Relaxed structures from a DFT study of Au on Fe's site in Fe (Im-3m)

They can include metastable forms and reference structures, such as a clean host or a free molecule. Learned potentials proposed many of the starting structures, and made any amorphous part.

A periodic cell (AuFe127, net moment 286.4 μB), relaxed in RPBE:
128
Lattice="0 11.4422 0 11.4422 0 0 0 0 -11.4422" pbc="T T T"
Fe 1.491 1.491 -10.073
Fe 9.951 1.491 -10.073
Fe 1.491 9.951 -10.073
Fe 9.951 9.951 -10.073
Fe 4.298 1.435 -10.017
Fe 7.144 1.435 -10.017
Fe 1.435 4.298 -10.017
Fe 4.299 4.299 -10.018
Fe 7.143 4.299 -10.018
Fe 10.007 4.298 -10.017
Fe 1.435 7.144 -10.017
Fe 4.299 7.143 -10.018
Fe 7.143 7.143 -10.018
Fe 10.007 7.144 -10.017
Fe 4.298 10.007 -10.017
Fe 7.144 10.007 -10.017
Au 0 0 -8.582
Fe 2.879 0 -8.582
Fe 5.721 0 -8.582
Fe 8.563 0 -8.582
Fe 0 2.879 -8.582
Fe 2.878 2.878 -8.582
Fe 5.721 2.868 -8.582
Fe 8.564 2.878 -8.582
Fe 0 5.721 -8.582
Fe 2.868 5.721 -8.582
Fe 5.721 5.721 -8.582
Fe 8.574 5.721 -8.582
Fe 0 8.563 -8.582
Fe 2.878 8.564 -8.582
Fe 5.721 8.574 -8.582
Fe 8.564 8.564 -8.582
Fe 4.298 1.435 -7.147
Fe 7.144 1.435 -7.147
Fe 1.491 1.491 -7.09
Fe 9.951 1.491 -7.09
Fe 1.435 4.298 -7.147
Fe 4.299 4.299 -7.146
Fe 7.143 4.299 -7.146
Fe 10.007 4.298 -7.147
Fe 1.435 7.144 -7.147
Fe 4.299 7.143 -7.146
Fe 7.143 7.143 -7.146
Fe 10.007 7.144 -7.147
Fe 1.491 9.951 -7.09
Fe 4.298 10.007 -7.147
Fe 7.144 10.007 -7.147
Fe 9.951 9.951 -7.09
Fe 0 0 -5.703
Fe 2.878 0 -5.703
Fe 5.721 0 -5.713
Fe 8.564 0 -5.703
Fe 0 2.878 -5.703
Fe 2.885 2.885 -5.697
Fe 5.721 2.871 -5.711
Fe 8.557 2.885 -5.697
Fe 0 5.721 -5.713
Fe 2.871 5.721 -5.711
Fe 5.721 5.721 -5.717
Fe 8.572 5.721 -5.711
Fe 0 8.564 -5.703
Fe 2.885 8.557 -5.697
Fe 5.721 8.572 -5.711
Fe 8.557 8.557 -5.697
Fe 1.435 1.435 -4.284
Fe 4.299 1.436 -4.282
Fe 7.143 1.436 -4.282
Fe 10.007 1.435 -4.284
Fe 1.436 4.299 -4.282
Fe 4.299 4.299 -4.282
Fe 7.143 4.299 -4.282
Fe 10.006 4.299 -4.282
Fe 1.436 7.143 -4.282
Fe 4.299 7.143 -4.282
Fe 7.143 7.143 -4.282
Fe 10.006 7.143 -4.282
Fe 1.435 10.007 -4.284
Fe 4.299 10.006 -4.282
Fe 7.143 10.006 -4.282
Fe 10.007 10.007 -4.284
Fe 0 0 -2.861
Fe 2.868 0 -2.861
Fe 5.721 0 -2.861
Fe 8.574 0 -2.861
Fe 0 2.868 -2.861
Fe 2.871 2.871 -2.861
Fe 5.721 2.865 -2.861
Fe 8.572 2.871 -2.861
Fe 0 5.721 -2.861
Fe 2.865 5.721 -2.861
Fe 5.721 5.721 -2.861
Fe 8.578 5.721 -2.861
Fe 0 8.574 -2.861
Fe 2.871 8.572 -2.861
Fe 5.721 8.578 -2.861
Fe 8.572 8.572 -2.861
Fe 1.435 1.435 -1.437
Fe 4.299 1.436 -1.439
Fe 7.143 1.436 -1.439
Fe 10.007 1.435 -1.437
Fe 1.436 4.299 -1.439
Fe 4.299 4.299 -1.439
Fe 7.143 4.299 -1.439
Fe 10.006 4.299 -1.439
Fe 1.436 7.143 -1.439
Fe 4.299 7.143 -1.439
Fe 7.143 7.143 -1.439
Fe 10.006 7.143 -1.439
Fe 1.435 10.007 -1.437
Fe 4.299 10.006 -1.439
Fe 7.143 10.006 -1.439
Fe 10.007 10.007 -1.437
Fe 0 0 -0.018
Fe 2.878 0 -0.018
Fe 5.721 0 -0.008
Fe 8.564 0 -0.018
Fe 0 2.878 -0.018
Fe 2.885 2.885 -0.024
Fe 5.721 2.871 -0.01
Fe 8.557 2.885 -0.024
Fe 0 5.721 -0.008
Fe 2.871 5.721 -0.01
Fe 5.721 5.721 -0.004
Fe 8.572 5.721 -0.01
Fe 0 8.564 -0.018
Fe 2.885 8.557 -0.024
Fe 5.721 8.572 -0.01
Fe 8.557 8.557 -0.024

A periodic cell (AuFe127, net moment 266.9 μB), relaxed in PBEsol:
128
Lattice="0 11.1466 0 11.1466 0 0 0 0 -11.1466" pbc="T T T"
Fe 4.188 1.397 -9.757
Fe 6.959 1.397 -9.757
Fe 1.455 1.455 -9.815
Fe 9.692 1.455 -9.815
Fe 1.397 4.188 -9.757
Fe 4.186 4.186 -9.756
Fe 6.961 4.186 -9.756
Fe 9.75 4.188 -9.757
Fe 1.397 6.959 -9.757
Fe 4.186 6.961 -9.756
Fe 6.961 6.961 -9.756
Fe 9.75 6.959 -9.757
Fe 1.455 9.692 -9.815
Fe 4.188 9.75 -9.757
Fe 6.959 9.75 -9.757
Fe 9.692 9.692 -9.815
Au 0 0 -8.36
Fe 2.792 0 -8.36
Fe 5.573 0 -8.36
Fe 8.355 0 -8.36
Fe 0 2.792 -8.36
Fe 2.801 2.801 -8.36
Fe 5.573 2.79 -8.36
Fe 8.345 2.801 -8.36
Fe 0 5.573 -8.36
Fe 2.79 5.573 -8.36
Fe 5.573 5.573 -8.36
Fe 8.356 5.573 -8.36
Fe 2.801 8.345 -8.36
Fe 8.345 8.345 -8.36
Fe 0 8.355 -8.36
Fe 5.573 8.356 -8.36
Fe 4.188 1.397 -6.963
Fe 6.959 1.397 -6.963
Fe 1.397 4.188 -6.963
Fe 4.186 4.186 -6.964
Fe 6.961 4.186 -6.964
Fe 9.75 4.188 -6.963
Fe 1.397 6.959 -6.963
Fe 4.186 6.961 -6.964
Fe 6.961 6.961 -6.964
Fe 9.75 6.959 -6.963
Fe 4.188 9.75 -6.963
Fe 6.959 9.75 -6.963
Fe 1.455 1.455 -6.905
Fe 9.692 1.455 -6.905
Fe 1.455 9.692 -6.905
Fe 9.692 9.692 -6.905
Fe 0 0 -5.568
Fe 2.801 0 -5.559
Fe 5.573 0 -5.569
Fe 8.345 0 -5.559
Fe 0 2.801 -5.559
Fe 2.806 2.806 -5.554
Fe 5.573 2.792 -5.568
Fe 8.34 2.806 -5.554
Fe 0 5.573 -5.569
Fe 2.792 5.573 -5.568
Fe 5.573 5.573 -5.57
Fe 8.355 5.573 -5.568
Fe 0 8.345 -5.559
Fe 2.806 8.34 -5.554
Fe 8.34 8.34 -5.554
Fe 5.573 8.355 -5.568
Fe 1.397 1.397 -4.172
Fe 4.186 1.396 -4.174
Fe 6.961 1.396 -4.174
Fe 9.75 1.397 -4.172
Fe 1.396 4.186 -4.174
Fe 4.185 4.185 -4.175
Fe 6.962 4.185 -4.175
Fe 9.75 4.186 -4.174
Fe 1.396 6.961 -4.174
Fe 4.185 6.962 -4.175
Fe 6.962 6.962 -4.175
Fe 9.75 6.961 -4.174
Fe 1.397 9.75 -4.172
Fe 9.75 9.75 -4.172
Fe 4.186 9.75 -4.174
Fe 6.961 9.75 -4.174
Fe 0 0 -2.787
Fe 2.79 0 -2.787
Fe 5.573 0 -2.787
Fe 8.356 0 -2.787
Fe 0 2.79 -2.787
Fe 2.792 2.792 -2.787
Fe 5.573 2.79 -2.787
Fe 8.355 2.792 -2.787
Fe 0 5.573 -2.787
Fe 2.79 5.573 -2.787
Fe 5.573 5.573 -2.787
Fe 8.357 5.573 -2.787
Fe 0 8.356 -2.787
Fe 2.792 8.355 -2.787
Fe 5.573 8.357 -2.787
Fe 8.355 8.355 -2.787
Fe 1.397 1.397 -1.401
Fe 4.186 1.396 -1.399
Fe 6.961 1.396 -1.399
Fe 9.75 1.397 -1.401
Fe 1.396 4.186 -1.399
Fe 4.185 4.185 -1.398
Fe 6.962 4.185 -1.398
Fe 9.75 4.186 -1.399
Fe 1.396 6.961 -1.399
Fe 4.185 6.962 -1.398
Fe 6.962 6.962 -1.398
Fe 9.75 6.961 -1.399
Fe 1.397 9.75 -1.401
Fe 9.75 9.75 -1.401
Fe 4.186 9.75 -1.399
Fe 6.961 9.75 -1.399
Fe 0 0 -0.005
Fe 2.801 0 -0.014
Fe 5.573 0 -0.004
Fe 8.345 0 -0.014
Fe 0 2.801 -0.014
Fe 2.806 2.806 -0.02
Fe 5.573 2.792 -0.005
Fe 8.34 2.806 -0.02
Fe 0 5.573 -0.004
Fe 2.792 5.573 -0.005
Fe 5.573 5.573 -0.003
Fe 8.355 5.573 -0.005
Fe 0 8.345 -0.014
Fe 2.806 8.34 -0.02
Fe 8.34 8.34 -0.02
Fe 5.573 8.355 -0.005
